Relaxed point defects in BaAl2O4 (P6322)

Each is one defect in a periodic cell, named by the atoms that it adds and removes. Nearby atoms may have rearranged, and its site needn't be the most stable one. Unless it was free, the lattice is the bulk crystal's, which may come from another functional.

One O vacancy (Al16Ba8O31, charge +2), loosely relaxed in r2SCAN:
55
Lattice="-5.2034 0 8.8947 -5.2034 0 -8.8947 -5.2034 -9.0126 0" pbc="T T T"
O -9.442 -7.399 -8.769
Ba -7.628 -4.404 -6.684
Ba -5.194 -0.117 -6.666
Al -7.746 -1.496 -4.932
O -8.721 -6.22 -4.789
Al -10.395 -6.03 -4.664
O -11.376 -7.403 -4.571
O -8.705 -2.899 -4.513
O -5.957 -4.513 -4.395
O -6.13 -1.631 -4.257
O -3.313 -0.018 -4.251
Al -7.775 -7.478 -3.958
Al -5.178 -3.046 -3.843
O -10.47 -3.174 -2.358
O -13.01 -7.533 -2.222
O -7.838 -7.129 -2.231
Ba -7.801 -4.339 -2.22
O -5.116 -3.191 -2.079
Ba -5.192 -0.077 -2.122
Al -10.429 -3.039 -0.594
Al -12.973 -7.519 -0.47
Al -7.851 -7.474 -0.501
Al -5.209 -3.007 -0.334
O -9.481 -1.624 -0.171
O -1.896 -0.011 -0.211
O -9.515 -7.429 0.009
O -12.093 -6.087 -0.015
O -9.658 -4.509 -0.038
O -7.054 -0.007 0.045
O -6.904 -2.895 0.051
O -4.286 -1.606 0.119
Al -5.217 -6.025 0.213
O -6.894 -6.204 0.295
O -4.532 -4.489 0.367
Al -2.569 -1.485 0.449
Al -10.416 -6.004 0.473
Al -7.858 -1.495 0.486
Ba -10.406 -8.984 2.227
O -10.414 -5.95 2.229
Ba -7.978 -4.411 2.238
O -8.031 -1.489 2.244
O -2.359 -1.476 2.205
Al -10.405 -6.006 3.986
Al -7.835 -1.494 4
O -5.882 -4.494 4.116
O -6.12 -1.609 4.339
O -3.355 -0.014 4.409
O -11.304 -7.43 4.458
O -8.724 -6.093 4.461
O -8.713 -2.909 4.545
Al -5.19 -3.006 4.788
Al -7.845 -7.524 4.921
Ba -5.214 -0.081 6.573
Ba -7.798 -4.501 6.666
O -6.899 -2.901 8.791

One O vacancy (Al16Ba8O31, charge +1, atomic moments summing to 0.4 μB), loosely relaxed in r2SCAN:
55
Lattice="-5.2034 0 8.8947 -5.2034 0 -8.8947 -5.2034 -9.0126 0" pbc="T T T"
O -9.468 -7.403 -8.781
Ba -7.656 -4.416 -6.682
Ba -5.193 -0.118 -6.665
Al -10.402 -6.042 -5.032
Al -7.756 -1.493 -4.932
O -8.708 -6.18 -4.752
O -11.347 -7.405 -4.554
O -8.706 -2.896 -4.507
O -5.943 -4.506 -4.405
O -6.128 -1.623 -4.29
O -3.31 -0.02 -4.275
Al -7.797 -7.466 -3.967
Al -5.178 -3.031 -3.852
O -10.458 -3.146 -2.34
O -13.013 -7.548 -2.222
O -7.836 -7.18 -2.23
Ba -7.803 -4.401 -2.22
Ba -5.186 -0.03 -2.157
O -5.127 -3.154 -2.099
Al -10.429 -3.028 -0.586
Al -13.01 -7.516 -0.464
Al -7.828 -7.465 -0.491
Al -5.205 -3.029 -0.349
O -1.898 -0.014 -0.185
O -9.483 -1.62 -0.138
O -9.505 -7.429 0.008
O -12.089 -6.101 -0.018
O -9.673 -4.505 -0.026
O -6.903 -2.894 0.045
O -7.056 0.001 0.04
O -4.299 -1.608 0.112
O -6.906 -6.164 0.257
O -4.508 -4.494 0.332
Al -2.584 -1.491 0.448
Al -10.415 -6.011 0.474
Al -7.847 -1.493 0.486
Al -5.218 -6.042 0.579
Ba -10.407 -8.996 2.227
O -10.416 -5.971 2.23
Ba -7.957 -4.421 2.235
O -7.992 -1.486 2.244
O -2.393 -1.476 2.205
Al -10.406 -6.011 3.986
Al -7.819 -1.498 4.001
O -5.903 -4.497 4.141
O -6.107 -1.61 4.35
O -3.352 -0.004 4.411
O -11.313 -7.428 4.46
O -8.727 -6.104 4.462
O -8.712 -2.907 4.533
Al -5.194 -3.028 4.803
Al -7.808 -7.519 4.915
Ba -5.221 -0.037 6.609
Ba -7.799 -4.524 6.666
O -6.9 -2.901 8.801

One Ba vacancy (Al16Ba7O32, charge -2), relaxed in r2SCAN:
55
Lattice="-5.2034 0 8.8947 -5.2034 0 -8.8947 -5.2034 -9.0126 0" pbc="T T T"
Ba -7.856 -4.479 -6.688
Al -10.39 -6.032 -4.957
Al -7.799 -1.483 -4.953
O -8.69 -6.108 -4.548
O -5.965 -4.519 -4.489
O -8.747 -2.876 -4.397
O -11.304 -7.343 -4.305
O -6.215 -1.647 -4.27
O -3.257 -0.04 -4.224
Al -7.781 -7.477 -3.955
Al -5.205 -3.024 -3.982
Ba -5.198 -0.007 -2.271
O -13.035 -7.614 -2.238
O -7.792 -7.227 -2.229
Ba -7.799 -4.451 -2.233
O -10.489 -3.113 -2.216
O -5.096 -3.127 -2.245
Al -13.024 -7.514 -0.497
Al -7.817 -7.478 -0.503
Al -10.395 -3.022 -0.478
Al -5.172 -3.026 -0.506
O -9.39 -1.644 -0.174
O -1.94 -0.042 -0.231
O -12.076 -6.099 -0.06
O -6.857 -2.87 -0.075
O -12.241 -8.976 0.046
O -9.499 -7.426 -0.02
O -9.635 -4.519 0.024
O -4.446 -4.527 -0.004
O -12.055 -2.915 0.045
O -4.261 -1.619 -0.046
O -6.915 -6.108 0.094
Al -10.41 -6.021 0.472
Al -5.216 -6.035 0.51
Al -7.8 -1.476 0.488
Al -2.578 -1.492 0.477
O -10.423 -6.05 2.208
O -5.206 -5.805 2.224
Ba -7.745 -4.477 2.226
O -7.631 -1.579 2.22
O -2.755 -1.594 2.21
Ba -5.197 -0.057 2.212
Al -10.403 -6.022 3.945
Al -7.82 -1.486 3.954
O -8.561 -8.979 4.365
O -11.305 -7.428 4.447
O -8.753 -2.909 4.374
O -8.727 -6.1 4.451
O -5.957 -4.523 4.451
O -6.138 -1.615 4.481
Al -7.793 -7.514 4.917
Al -5.225 -3.021 4.941
Ba -7.799 -4.523 6.66
Ba -5.206 -0.006 6.711
O -9.502 -7.35 8.77

One interstitial O atom (Al16Ba8O33, charge -2), loosely relaxed in r2SCAN:
57
Lattice="-5.2034 0 8.8947 -5.2034 0 -8.8947 -5.2034 -9.0126 0" pbc="T T T"
O -6.876 -2.892 -8.795
Ba -10.168 -8.852 -6.709
Ba -7.802 -4.845 -6.711
Al -10.467 -6.003 -4.925
Al -7.81 -1.469 -4.937
O -8.788 -6.115 -4.463
O -5.947 -4.526 -4.503
O -6.126 -1.632 -4.451
O -11.333 -7.402 -4.356
O -8.726 -2.894 -4.442
O -3.329 -0.051 -4.424
Al -7.811 -7.514 -4.041
Al -5.209 -3.03 -3.973
O -7.818 -7.43 -2.286
Ba -7.814 -4.526 -2.258
Ba -10.475 -8.978 -2.202
O -5.237 -3.113 -2.229
O -10.436 -3.003 -2.205
O -12.964 -7.437 -2.063
Al -7.816 -7.517 -0.548
Al -10.428 -2.987 -0.457
Al -5.208 -3.029 -0.485
O -4.42 -7.354 -0.186
O -7.033 -0.148 -0.188
Al -13.005 -7.502 -0.114
O -9.492 -7.417 -0.058
O -11.963 -5.993 -0.126
O -1.87 -0.021 -0.125
O -6.964 -6.076 -0.035
O -9.586 -4.453 0.003
O -6.893 -2.985 -0.019
O -9.49 -1.589 0.004
O -4.28 -1.628 -0.038
O -4.467 -4.513 0.064
Al -10.33 -5.969 0.447
Al -7.8 -1.567 0.446
Al -5.291 -6.005 0.46
Al -2.621 -1.47 0.525
O -13.015 -7.522 1.75
Ba -10.658 -8.888 2.169
O -10.228 -5.986 2.206
O -5.388 -6.022 2.219
Ba -7.788 -4.515 2.231
O -7.8 -1.636 2.205
O -2.671 -1.273 2.242
Al -10.346 -6.013 3.959
Al -7.801 -1.549 3.961
O -11.314 -7.378 4.446
O -6.124 -1.597 4.432
O -8.709 -6.121 4.537
O -5.967 -4.485 4.462
O -8.727 -2.938 4.465
O -3.312 -0.029 4.664
Al -5.199 -2.986 4.939
Al -7.792 -7.514 5.094
Ba -10.344 -8.954 6.704
Ba -7.818 -4.597 6.743

One interstitial O atom (Al16Ba8O33, charge -1, atomic moments summing to 0.8 μB), loosely relaxed in r2SCAN:
57
Lattice="-5.2034 0 8.8947 -5.2034 0 -8.8947 -5.2034 -9.0126 0" pbc="T T T"
O -6.894 -2.915 -8.776
Ba -10.363 -8.98 -6.695
Ba -7.819 -4.656 -6.66
Al -10.432 -6.029 -4.935
Al -7.819 -1.468 -4.891
O -5.953 -4.509 -4.474
O -6.123 -1.615 -4.46
O -3.341 0.001 -4.49
O -11.333 -7.424 -4.401
O -8.757 -6.1 -4.443
O -8.738 -2.887 -4.414
Al -7.8 -7.504 -4.011
Al -5.203 -3.013 -3.966
O -7.82 -7.501 -2.26
Ba -10.454 -9.003 -2.217
Ba -7.816 -4.527 -2.238
O -10.525 -2.99 -2.223
O -5.217 -3.045 -2.218
O -12.914 -7.376 -2.089
Al -7.827 -7.533 -0.518
Al -10.455 -3.014 -0.476
Al -5.223 -3.038 -0.471
Al -13 -7.523 -0.252
O -7.074 -0.156 -0.229
O -4.386 -7.432 -0.142
O -9.621 -4.494 -0.058
O -1.88 -0.03 -0.058
O -9.509 -7.431 -0.036
O -6.937 -6.113 -0.017
O -12.017 -6.003 -0.018
O -4.475 -4.538 0.029
O -6.908 -2.996 0.001
O -9.519 -1.624 -0.003
O -4.306 -1.644 0.04
Al -7.827 -1.569 0.428
Al -10.344 -5.985 0.488
Al -5.253 -6.048 0.458
Al -2.634 -1.494 0.536
O -12.768 -7.338 1.645
Ba -10.549 -8.948 2.188
O -5.303 -6.075 2.211
O -10.187 -5.957 2.229
Ba -7.778 -4.516 2.233
O -7.824 -1.535 2.18
O -2.644 -1.328 2.269
Al -7.811 -1.509 3.929
Al -10.355 -5.999 3.972
O -5.951 -4.505 4.419
O -8.727 -2.904 4.449
O -6.127 -1.6 4.384
O -11.307 -7.38 4.457
O -8.713 -6.098 4.551
O -3.324 -0.004 4.648
Al -5.226 -2.995 4.925
Al -7.786 -7.489 5.071
Ba -10.38 -8.996 6.698
Ba -7.821 -4.556 6.727

One interstitial Ba atom (Al16Ba9O32, charge +2), loosely relaxed in r2SCAN:
57
Lattice="-5.2034 0 8.8947 -5.2034 0 -8.8947 -5.2034 -9.0126 0" pbc="T T T"
O -6.905 -2.927 -8.849
Ba -7.965 -4.248 -6.634
Ba -5.429 -0.244 -6.587
Al -10.411 -6.104 -4.889
Al -7.769 -1.603 -4.762
O -3.294 -0.013 -4.504
O -8.707 -6.203 -4.429
O -8.703 -3.007 -4.366
O -6.095 -1.696 -4.354
O -11.362 -7.462 -4.331
O -5.789 -4.596 -4.272
Al -5.066 -3.047 -3.955
Al -7.802 -7.568 -3.802
Ba -7.787 -4.565 -2.194
O -10.423 -3.047 -2.183
O -4.847 -2.915 -2.213
Ba -5.154 -0.084 -2.215
O -7.901 -7.613 -2.094
Al -13.169 -7.441 -0.911
Al -5.169 -3.009 -0.485
O -7.297 -0.005 -0.546
Al -10.417 -3.055 -0.428
Al -7.861 -7.535 -0.347
O -12.091 -6.22 -0.295
O -6.892 -2.871 -0.189
O -6.911 -6.125 0.045
O -9.681 -4.562 0.056
O -4.522 -4.52 0.109
O -1.888 -0.014 0.149
O -9.506 -7.432 0.227
O -9.524 -1.678 0.154
O -4.32 -1.63 0.185
Al -7.793 -1.459 0.313
Al -5.235 -6.068 0.493
Al -10.52 -6.03 0.461
Al -2.623 -1.535 0.54
Ba -13.059 -7.56 2.076
Ba -7.764 -4.491 2.105
O -7.544 -1.188 2.066
O -5.084 -6.244 2.248
O -11.005 -5.98 2.168
O -2.568 -1.561 2.338
Ba -4.829 -0.063 2.394
O -8.775 -6.447 3.678
Al -7.714 -1.488 3.826
Al -10.478 -6.065 3.861
O -8.722 -2.881 4.13
O -5.928 -4.562 4.395
O -6.087 -1.67 4.421
O -11.361 -7.463 4.488
O -3.306 -0.124 4.621
Al -7.899 -7.498 4.764
Al -5.197 -3.075 4.959
O -8.366 -7.038 6.37
Ba -7.753 -4.407 6.656
Ba -5.256 -0.082 6.715
O -9.493 -7.437 8.852

O in place of one Ba atom (Al16Ba7O33, charge -4), loosely relaxed in r2SCAN:
56
Lattice="-5.2034 0 8.8947 -5.2034 0 -8.8947 -5.2034 -9.0126 0" pbc="T T T"
O -6.786 -2.728 -8.51
Ba -7.836 -4.442 -6.694
Al -10.337 -6.059 -4.847
Al -7.827 -1.556 -4.813
O -5.832 -4.526 -4.617
O -8.638 -6.101 -4.429
O -8.307 -8.994 -4.278
O -6.17 -1.681 -4.283
O -11.226 -7.363 -4.139
Al -5.168 -3.046 -3.974
O -8.715 -2.854 -3.976
Al -7.612 -7.432 -3.945
O -13.194 -7.353 -2.19
O -7.309 -7.184 -2.244
O -5.098 -3.202 -2.217
Ba -4.878 -0.156 -2.23
Ba -7.799 -4.628 -2.067
O -2.256 -0.41 -1.008
O -9.503 -7.182 -0.567
Al -13.009 -7.51 -0.462
Al -5.181 -3.102 -0.453
Al -10.493 -2.867 -0.46
Al -7.77 -7.707 -0.393
O -9.339 -1.585 -0.322
O -12.176 -9.003 -0.077
O -9.696 -4.391 -0.097
O -6.877 -2.939 -0.053
O -12.082 -6.084 0.031
O -4.474 -4.625 0.028
O -14.649 -7.462 0.1
O -6.893 -6.191 0.139
O -4.336 -1.716 0.104
Al -10.35 -5.959 0.315
Al -7.779 -1.475 0.419
Al -5.218 -6.137 0.61
Al -2.637 -1.262 0.618
O -7.909 -8.557 1.217
O -10.14 -6.026 2.048
Ba -7.689 -4.52 2.198
O -7.759 -1.58 2.154
Ba -5.042 -0.021 2.184
O -5.196 -5.833 2.326
O -2.986 -1.886 2.414
Al -10.263 -6.012 3.786
Al -7.766 -1.464 3.891
O -11.236 -7.385 4.196
O -6.051 -1.662 4.276
O -8.612 -6.104 4.357
O -8.491 -9.01 4.531
O -8.69 -2.853 4.459
O -5.883 -4.549 4.57
Al -7.735 -7.51 4.98
Al -5.244 -3 5.041
Ba -10.437 -9.007 6.638
Ba -7.829 -4.53 6.688
O -5.672 -2.92 6.729

O in place of one Al atom (Al15Ba8O33, charge +1, atomic moments summing to 1.7 μB), loosely relaxed in r2SCAN:
56
Lattice="-5.2034 0 8.8947 -5.2034 0 -8.8947 -5.2034 -9.0126 0" pbc="T T T"
O -10.003 -6.273 -6.817
Ba -5.362 -0.013 -6.806
Ba -7.731 -4.54 -6.689
Al -10.41 -6.046 -5.013
Al -7.842 -1.477 -4.989
O -11.388 -7.414 -4.652
O -5.954 -4.485 -4.493
O -8.761 -2.873 -4.465
O -6.16 -1.586 -4.507
O -8.789 -6.121 -4.397
O -8.412 -8.979 -4.032
Al -5.267 -2.979 -3.938
Al -7.718 -7.388 -3.823
O -10.618 -3.104 -2.372
O -12.83 -7.49 -2.265
Ba -7.893 -4.345 -2.303
Ba -5.223 -0.019 -2.271
O -5.468 -3 -2.188
O -7.411 -7.051 -2.089
Al -10.468 -3.039 -0.613
Al -12.91 -7.573 -0.526
Al -5.315 -2.904 -0.454
Al -7.686 -7.52 -0.428
O -9.451 -1.666 -0.243
O -1.842 -0.101 -0.209
O -14.62 -7.86 -0.098
O -9.377 -7.375 -0.051
O -9.66 -4.516 -0.136
O -4.302 -1.538 -0.117
O -12.106 -2.952 -0.003
O -7.001 -0.076 -0.019
O -12.064 -6.172 0.051
O -4.241 -4.217 0.109
O -6.894 -2.915 0.253
Al -10.357 -6.005 0.443
Al -2.638 -1.532 0.402
Al -7.892 -1.485 0.526
O -5.493 -6.105 0.828
O -6.898 -6.488 0.943
Ba -10.414 -8.982 2.183
O -10.302 -5.95 2.191
O -2.67 -1.435 2.152
Ba -7.984 -4.333 2.319
O -8.156 -1.341 2.271
Al -10.392 -5.989 3.941
Al -7.884 -1.407 4.023
O -5.948 -4.507 4.124
O -6.154 -1.623 4.224
O -11.346 -7.392 4.329
O -8.588 -8.991 4.424
O -8.75 -6.076 4.52
O -8.758 -2.825 4.606
Al -5.272 -3.024 4.767
Al -7.806 -7.499 4.886
Ba -5.232 -0.062 6.519
Ba -7.864 -4.54 6.668

O in place of one Al atom (Al15Ba8O33, charge +2, atomic moments summing to 0.8 μB), loosely relaxed in r2SCAN:
56
Lattice="-5.2034 0 8.8947 -5.2034 0 -8.8947 -5.2034 -9.0126 0" pbc="T T T"
Ba -7.691 -4.482 -6.659
Ba -5.367 -0.117 -6.714
O -9.616 -6.489 -6.598
Al -10.393 -6.091 -4.964
Al -7.855 -1.486 -4.991
O -11.407 -7.399 -4.487
O -5.97 -4.499 -4.457
O -6.162 -1.587 -4.515
O -8.762 -6.151 -4.373
O -8.744 -2.886 -4.447
O -3.236 -0.002 -4.036
Al -5.272 -2.985 -3.938
Al -7.694 -7.447 -3.841
O -10.61 -3.141 -2.387
Ba -10.49 -9.004 -2.279
Ba -7.879 -4.352 -2.29
O -13.16 -7.541 -2.213
O -5.45 -2.968 -2.19
O -7.39 -7.093 -2.125
Al -10.486 -3.036 -0.623
Al -7.646 -7.577 -0.485
Al -13.019 -7.461 -0.49
Al -5.323 -2.849 -0.463
O -9.522 -1.625 -0.216
O -1.805 -0.132 -0.196
O -4.527 -7.349 -0.098
O -12.036 -6.12 -0.055
O -9.632 -4.476 -0.105
O -4.323 -1.478 -0.108
O -9.282 -7.309 0.005
O -12.408 -8.962 0.095
O -4.231 -4.153 0.119
O -6.916 -2.853 0.207
Al -10.347 -5.972 0.436
Al -2.647 -1.542 0.397
Al -7.953 -1.47 0.539
O -5.152 -6.344 0.685
O -6.566 -6.546 0.767
O -2.655 -1.478 2.149
Ba -10.433 -8.971 2.188
O -10.371 -5.915 2.181
Ba -7.971 -4.352 2.302
O -8.194 -1.416 2.288
Al -10.409 -5.991 3.932
O -5.897 -4.526 4.037
Al -7.887 -1.446 4.031
O -6.155 -1.648 4.23
O -11.328 -7.424 4.315
O -8.598 -8.995 4.388
O -8.744 -6.057 4.45
O -8.766 -2.867 4.584
Al -5.258 -3.054 4.748
Al -7.884 -7.495 4.913
Ba -5.238 -0.14 6.462
Ba -7.881 -4.494 6.632
O -6.935 -2.967 8.856

Ba in place of one O atom (Al16Ba9O31, charge +2), loosely relaxed in r2SCAN:
56
Lattice="-5.2034 0 8.8947 -5.2034 0 -8.8947 -5.2034 -9.0126 0" pbc="T T T"
O -6.82 -2.878 -8.784
O -9.316 -7.359 -8.281
Ba -7.698 -4.493 -6.663
Ba -4.971 -0.286 -6.651
Al -10.481 -6.015 -5.032
Al -7.763 -1.475 -4.861
O -8.762 -6.105 -4.671
O -5.898 -4.519 -4.528
O -8.704 -2.888 -4.484
O -8.509 -9.008 -4.446
O -6.102 -1.661 -4.339
O -11.36 -7.317 -4.172
Al -7.777 -7.44 -4.138
Al -5.137 -3.065 -3.927
O -7.613 -7.304 -2.397
Ba -7.777 -4.453 -2.32
O -10.517 -2.934 -2.296
O -5.025 -3.212 -2.177
Ba -5.103 -0.067 -2.209
O -13.421 -7.303 -1.991
Al -7.709 -7.46 -0.696
Al -10.404 -2.976 -0.554
Al -5.159 -3.08 -0.425
Al -13.038 -7.432 -0.3
O -12.222 -8.981 -0.096
O -7.082 -9.003 -0.139
O -9.372 -7.387 -0.132
O -9.588 -4.464 -0.138
O -6.873 -2.857 -0.122
O -9.472 -1.565 -0.087
O -4.26 -1.642 0.043
O -6.812 -6.197 0.127
O -11.983 -6.09 0.067
Al -7.795 -1.463 0.338
Al -10.283 -5.974 0.392
O -4.534 -4.49 0.397
Al -2.579 -1.474 0.491
Al -5.218 -6.03 0.889
O -10.034 -5.999 2.14
Ba -7.8 -4.179 2.149
O -7.794 -1.472 2.146
Ba -5.478 -0.139 2.104
Ba -7.802 -7.531 2.285
O -2.542 -1.23 2.263
Al -10.332 -6.003 3.885
Al -7.756 -1.481 3.953
O -11.341 -7.404 4.144
O -5.96 -4.463 4.321
O -6.064 -1.569 4.317
O -8.697 -2.867 4.401
O -8.683 -6.148 4.452
O -8.441 -8.983 4.629
Al -5.192 -2.996 4.852
Al -7.828 -7.457 5.246
Ba -5.246 -0.022 6.575
Ba -7.73 -4.487 6.668

Ba in place of one O atom (Al16Ba9O31, charge +4), loosely relaxed in r2SCAN:
56
Lattice="-5.2034 0 8.8947 -5.2034 0 -8.8947 -5.2034 -9.0126 0" pbc="T T T"
O -6.72 -2.863 -8.595
O -9.173 -7.178 -7.891
Ba -4.994 -0.509 -6.876
Ba -7.903 -4.681 -6.666
Al -7.805 -1.384 -4.795
O -5.98 -4.459 -4.652
O -3.357 -0.016 -4.592
O -6.087 -1.549 -4.541
O -8.713 -2.823 -4.398
O -8.888 -6.179 -4.319
Al -7.782 -7.538 -4.12
Al -5.181 -2.99 -4.134
Al -10.522 -5.903 -4.045
O -11.606 -6.928 -3.23
O -7.555 -7.601 -2.383
O -10.646 -3.16 -2.352
O -5.075 -3.023 -2.366
Ba -7.649 -4.451 -2.327
Ba -5.034 -0.137 -2.254
Al -7.63 -7.589 -0.663
Al -10.406 -3.099 -0.575
Al -5.109 -3.03 -0.602
O -12.271 -8.967 -0.314
O -9.412 -1.669 -0.292
Al -4.864 -6.209 -0.168
O -9.488 -4.532 -0.191
O -6.796 -2.869 -0.212
Al -13.009 -7.414 -0.118
O -4.396 -4.546 -0.095
O -9.247 -7.451 -0.032
O -6.592 -6.311 -0.024
O -4.185 -1.671 -0.026
O -1.732 -0.048 -0.008
O -11.869 -6.159 0.162
Al -7.754 -1.479 0.172
Al -10.161 -6.014 0.428
Al -2.568 -1.48 0.594
Ba -7.707 -4.131 1.947
O -7.742 -1.453 1.978
Ba -5.44 -0.041 1.996
O -9.797 -6.001 2.167
O -2.757 -1.039 2.342
Ba -7.651 -7.435 2.506
Al -10.362 -5.944 3.846
Al -7.782 -1.48 3.788
O -11.461 -7.299 3.98
O -5.9 -4.501 4.081
O -8.733 -2.884 4.173
O -6.106 -1.615 4.244
O -8.819 -6.141 4.657
Al -5.214 -3.013 4.783
O -8.331 -8.91 4.949
Al -8.135 -7.342 5.693
Ba -5.386 -0.29 6.537
Ba -7.88 -4.295 6.614
O -8.883 -7.022 7.332

Ba in place of one O atom (Al16Ba9O31, charge -2), loosely relaxed in r2SCAN:
56
Lattice="-5.2034 0 8.8947 -5.2034 0 -8.8947 -5.2034 -9.0126 0" pbc="T T T"
O -9.364 -7.306 -8.327
Ba -7.658 -4.421 -6.717
Ba -5.025 -0.281 -6.614
Al -10.468 -5.982 -5.159
Al -7.791 -1.475 -4.913
O -8.765 -6.113 -4.619
O -8.694 -2.89 -4.472
O -8.541 -8.997 -4.365
O -5.932 -4.615 -4.412
O -6.139 -1.62 -4.394
O -11.356 -7.37 -4.238
Al -7.775 -7.435 -4.1
Al -5.199 -3.061 -4.021
O -7.48 -7.243 -2.377
Ba -7.779 -4.387 -2.288
O -10.342 -2.935 -2.256
O -5.23 -3.022 -2.248
Ba -5.169 -0.135 -2.212
O -13.328 -7.436 -1.996
Al -7.665 -7.387 -0.681
Al -5.171 -3.085 -0.462
Al -10.36 -2.97 -0.486
Al -13.053 -7.422 -0.268
O -9.358 -7.36 -0.208
O -4.378 -4.619 -0.192
O -7.053 -8.938 -0.098
O -9.577 -4.499 -0.145
O -6.877 -2.822 -0.081
O -4.247 -1.625 -0.059
O -9.449 -1.51 -0.099
O -11.98 -6.067 0.011
O -12.208 -8.94 0.051
O -6.805 -6.11 0.165
Al -10.29 -5.995 0.4
Al -7.796 -1.438 0.422
Al -2.579 -1.445 0.416
Al -5.149 -5.828 0.923
O -10.105 -6.105 2.145
Ba -7.808 -4.182 2.221
O -7.805 -1.436 2.232
O -2.609 -1.256 2.204
Ba -5.367 -0.337 2.177
Ba -7.765 -7.509 2.275
Al -10.366 -6.063 3.888
Al -7.789 -1.479 4.039
O -11.347 -7.486 4.157
O -6.105 -1.614 4.443
O -8.727 -6.187 4.494
O -8.693 -2.875 4.532
O -8.506 -8.993 4.569
O -5.984 -4.565 4.56
Al -5.185 -3.058 4.872
Al -7.804 -7.498 5.216
Ba -5.219 -0.07 6.605
Ba -7.782 -4.451 6.692
O -6.861 -2.828 8.806

Ba in place of one O atom (Al16Ba9O31, charge +3, atomic moments summing to 0.4 μB), loosely relaxed in r2SCAN:
56
Lattice="-5.2034 0 8.8947 -5.2034 0 -8.8947 -5.2034 -9.0126 0" pbc="T T T"
O -6.734 -2.87 -8.562
O -9.116 -7.174 -7.924
Ba -4.982 -0.361 -6.805
Ba -7.927 -4.701 -6.655
Al -7.789 -1.401 -4.772
O -5.99 -4.465 -4.628
O -3.334 -0.039 -4.597
O -6.068 -1.559 -4.525
Al -10.621 -6.104 -4.423
O -8.893 -6.175 -4.341
O -8.694 -2.821 -4.325
Al -7.803 -7.531 -4.137
Al -5.167 -3.005 -4.114
O -11.589 -6.876 -3.155
O -7.577 -7.658 -2.398
O -5.038 -3.037 -2.359
Ba -7.729 -4.506 -2.348
O -10.68 -3.01 -2.298
Ba -5.038 -0.095 -2.276
Al -7.634 -7.593 -0.679
Al -5.107 -3.038 -0.609
Al -10.414 -3.033 -0.54
O -12.251 -8.983 -0.298
Al -12.977 -7.414 -0.164
Al -4.839 -6.209 -0.173
O -9.495 -4.474 -0.18
O -6.8 -2.878 -0.211
O -9.432 -1.601 -0.241
O -6.568 -6.318 -0.103
O -4.385 -4.542 -0.072
O -9.245 -7.397 -0.043
O -4.199 -1.669 -0.013
O -1.774 -0.045 0.027
O -11.867 -6.133 0.125
Al -7.762 -1.491 0.191
Al -10.168 -5.966 0.415
Al -2.581 -1.496 0.623
Ba -7.629 -4.186 1.996
O -7.741 -1.475 1.991
Ba -5.461 -0.075 2.002
O -9.846 -5.948 2.156
O -2.786 -1.097 2.367
Ba -7.766 -7.511 2.463
Al -10.37 -5.94 3.844
Al -7.765 -1.511 3.797
O -11.463 -7.304 3.977
O -5.904 -4.461 4.162
O -8.72 -2.912 4.181
O -6.081 -1.611 4.239
O -8.824 -6.163 4.632
Al -5.202 -3.012 4.839
O -8.31 -8.916 4.953
Al -8.085 -7.334 5.675
Ba -5.374 -0.26 6.521
Ba -7.777 -4.342 6.592
O -8.876 -7.023 7.308

Ba in place of one O atom (Al16Ba9O31, charge -1, atomic moments summing to 0.2 μB), loosely relaxed in r2SCAN:
56
Lattice="-5.2034 0 8.8947 -5.2034 0 -8.8947 -5.2034 -9.0126 0" pbc="T T T"
O -9.356 -7.329 -8.342
Ba -7.664 -4.404 -6.714
Ba -5.026 -0.256 -6.605
Al -10.473 -5.97 -5.171
Al -7.778 -1.481 -4.919
O -8.772 -6.143 -4.654
O -8.692 -2.885 -4.476
O -5.922 -4.6 -4.431
O -6.126 -1.619 -4.399
O -11.364 -7.361 -4.284
O -3.337 -0.013 -4.313
Al -7.779 -7.45 -4.105
Al -5.193 -3.057 -3.999
O -7.489 -7.244 -2.387
Ba -7.776 -4.413 -2.287
O -10.333 -2.925 -2.255
O -5.234 -3.022 -2.238
Ba -5.201 -0.084 -2.196
O -13.265 -7.461 -2.004
Al -7.666 -7.384 -0.693
Al -5.179 -3.07 -0.463
Al -10.358 -2.959 -0.495
Al -13.034 -7.433 -0.267
O -9.358 -7.337 -0.225
O -7.071 -8.947 -0.133
O -4.402 -4.601 -0.135
O -9.578 -4.481 -0.128
O -6.884 -2.819 -0.07
O -4.239 -1.616 -0.08
O -9.446 -1.503 -0.093
O -11.983 -6.066 0.017
O -12.2 -8.955 0.051
O -6.795 -6.126 0.159
Al -10.292 -5.981 0.401
Al -7.799 -1.439 0.444
Al -2.579 -1.445 0.419
Al -5.147 -5.868 0.91
O -10.107 -6.08 2.145
Ba -7.822 -4.201 2.219
O -7.823 -1.433 2.247
O -2.587 -1.262 2.2
Ba -5.351 -0.369 2.187
Ba -7.812 -7.496 2.252
Al -10.38 -6.067 3.884
Al -7.79 -1.487 4.043
O -11.357 -7.493 4.146
O -8.741 -6.193 4.498
O -8.688 -2.884 4.537
O -6.115 -1.605 4.474
O -8.484 -9.004 4.579
O -5.977 -4.557 4.551
Al -5.181 -3.048 4.878
Al -7.802 -7.494 5.198
Ba -5.209 -0.048 6.609
Ba -7.785 -4.476 6.71
O -6.856 -2.821 8.807
